Relaxed structures: In0.125Ga0.875As/Al0.1875Ga0.8125As0.1875P0.8125 on GaAs(001)

Each layer is strained to the substrate's lattice, and an alloy is one quasirandom cell.

A superlattice of the two layers (Al5As28Ga39In4P20), relaxed in r2SCAN:
96
Lattice="7.9917 0 0 0 7.9917 0 0 0 33.2321" pbc="T T T"
Ga 3.977 4.013 0.708
Ga 0.025 4.061 0.726
In 0.026 7.927 0.732
Ga 3.969 7.975 0.702
As 5.993 4.098 2.089
As 2.006 4.006 2.184
As 5.891 7.892 2.17
As 2.097 0 2.267
Ga 2.013 2.019 3.64
In 5.986 2.02 3.62
Ga 2.024 5.98 3.647
Ga 5.966 5.976 3.637
As 7.989 5.994 5.045
As 0.089 1.999 5.129
As 3.913 2.008 5.148
As 3.997 5.979 5.088
Ga 0.015 4.014 6.506
Ga 3.984 4.006 6.513
Ga 0.014 7.976 6.506
Ga 3.982 7.979 6.514
As 5.994 0.002 7.921
As 2.011 4.009 7.922
As 5.983 3.996 7.901
As 1.997 7.981 7.941
Ga 2.012 2.012 9.334
Ga 5.977 2.012 9.334
Ga 2.012 5.983 9.332
Ga 5.974 5.982 9.33
As 0 2.085 10.708
As 0.009 5.912 10.686
As 3.993 1.995 10.79
As 3.979 5.998 10.769
Ga 0.019 4.012 12.188
Ga 3.979 4.01 12.196
In 0.02 7.982 12.215
Ga 3.974 7.978 12.214
As 5.997 4.081 13.566
As 1.998 3.996 13.655
As 5.898 7.901 13.672
As 2.089 0.008 13.759
Ga 2.019 2.028 15.135
In 5.983 2.026 15.128
Ga 2.008 5.972 15.119
Ga 5.979 5.961 15.112
As 3.995 5.964 16.543
As 7.987 5.991 16.528
As 0.095 2.002 16.621
As 3.909 2.021 16.654
Ga 0.016 4.015 17.992
Ga 3.979 4.025 18.019
Al 0.01 7.975 17.982
Ga 3.982 7.959 17.97
P 1.997 4.024 19.331
P 5.994 4.006 19.302
P 2.003 7.961 19.295
P 5.986 7.981 19.283
Ga 2.038 1.986 20.585
Ga 5.95 1.998 20.593
Al 5.995 5.995 20.629
Ga 1.996 6.004 20.651
P 3.987 1.991 21.943
P 3.995 5.999 21.937
As 0.005 1.987 21.952
P 0 6.005 21.959
Ga 3.952 4.005 23.241
Ga 0.045 4.038 23.288
Al 0.003 7.949 23.325
Ga 3.994 7.98 23.27
P 2.014 4.01 24.617
As 5.979 4.005 24.619
P 2.013 7.978 24.608
P 5.98 7.978 24.607
Ga 5.951 1.947 25.945
Ga 2.043 1.993 25.907
Ga 2.009 6 25.955
Ga 5.985 6.04 25.985
As 0.009 1.984 27.287
P 3.989 1.981 27.272
P 0.007 6.007 27.291
P 3.99 6.009 27.278
Ga 3.998 3.999 28.554
Ga 7.987 4.035 28.626
Ga 3.987 7.986 28.609
Al 0.006 7.951 28.664
P 2.033 3.999 29.887
P 5.955 4.007 29.906
P 2.016 7.984 29.947
P 5.974 7.979 29.949
Ga 2.059 2.018 31.22
Ga 5.931 2.016 31.222
Ga 2.034 5.967 31.226
Al 5.962 5.973 31.259
As 0.002 2.089 32.538
P 0.021 5.895 32.484
P 3.992 2.003 32.619
P 3.974 5.988 32.598
